Relaxed structures: Si0.96875Ge0.03125/Ge on Ge(001)

Each layer is strained to the substrate's lattice, and an alloy is one quasirandom cell.

A superlattice of the two layers (Ge49Si47), relaxed in r2SCAN:
96
Lattice="7.9903 0 0 0 7.9903 0 0 0 32.7725" pbc="T T T"
Si 3.997 0 0.671
Si 7.988 0 0.671
Si -0.001 3.995 0.674
Si 3.996 3.995 0.674
Si 1.998 0 1.973
Si 5.993 0 1.984
Si 1.998 3.995 1.982
Si 5.993 3.995 1.984
Si 1.998 1.992 3.291
Si 5.993 1.998 3.301
Si 1.998 5.998 3.291
Si 5.993 5.992 3.301
Si 0.005 1.994 4.611
Si 3.991 1.994 4.611
Si 0.005 5.996 4.611
Si 3.991 5.996 4.611
Si 0.001 0 5.936
Si 3.994 0 5.936
Si 0.026 3.995 5.914
Si 3.969 3.995 5.914
Si 1.998 0 7.253
Si 5.993 0 7.254
Si 1.998 3.995 7.251
Ge 5.993 3.995 7.253
Si 1.998 1.997 8.57
Si 5.993 1.972 8.592
Si 1.998 5.994 8.57
Si 5.993 6.018 8.592
Si 0.004 1.993 9.894
Si 3.991 1.993 9.894
Si 0.004 5.997 9.894
Si 3.991 5.997 9.894
Si 0.005 0 11.214
Si 3.99 0 11.214
Si 0 3.995 11.205
Si 3.995 3.995 11.205
Si 1.998 0 12.533
Si 5.993 0 12.524
Si 1.998 3.995 12.522
Si 5.993 3.995 12.522
Si 1.998 1.999 13.842
Si 5.993 1.998 13.839
Si 1.998 5.991 13.842
Si 5.993 5.992 13.839
Si -0.001 1.998 15.148
Si 3.996 1.998 15.148
Si -0.001 5.992 15.148
Si 3.996 5.992 15.148
Ge 0 0 16.508
Ge 3.995 0 16.508
Ge 0 3.995 16.509
Ge 3.995 3.995 16.509
Ge 1.998 0 17.929
Ge 5.993 0 17.929
Ge 1.998 3.995 17.929
Ge 5.993 3.995 17.929
Ge 1.998 1.998 19.344
Ge 5.993 1.998 19.344
Ge 1.998 5.993 19.344
Ge 5.993 5.993 19.344
Ge 0 1.997 20.759
Ge 3.995 1.997 20.759
Ge 0 5.993 20.759
Ge 3.995 5.993 20.759
Ge 0 0 22.174
Ge 3.995 0 22.174
Ge 0 3.995 22.173
Ge 3.995 3.995 22.173
Ge 1.998 0 23.589
Ge 5.993 0 23.589
Ge 1.998 3.995 23.589
Ge 5.993 3.995 23.589
Ge 1.998 1.998 25.005
Ge 5.993 1.998 25.005
Ge 1.998 5.993 25.005
Ge 5.993 5.993 25.005
Ge 0 1.997 26.42
Ge 3.995 1.998 26.42
Ge 0 5.993 26.42
Ge 3.995 5.993 26.42
Ge 0 0 27.836
Ge 3.995 0 27.836
Ge 0 3.995 27.835
Ge 3.995 3.995 27.835
Ge 5.993 0 29.25
Ge 5.993 3.995 29.25
Ge 1.998 0 29.251
Ge 1.998 3.995 29.25
Ge 1.998 1.998 30.665
Ge 5.993 1.998 30.664
Ge 1.998 5.992 30.665
Ge 5.993 5.992 30.664
Ge 3.996 1.998 32.085
Ge 7.989 1.998 32.085
Ge 3.996 5.992 32.085
Ge 7.989 5.992 32.085
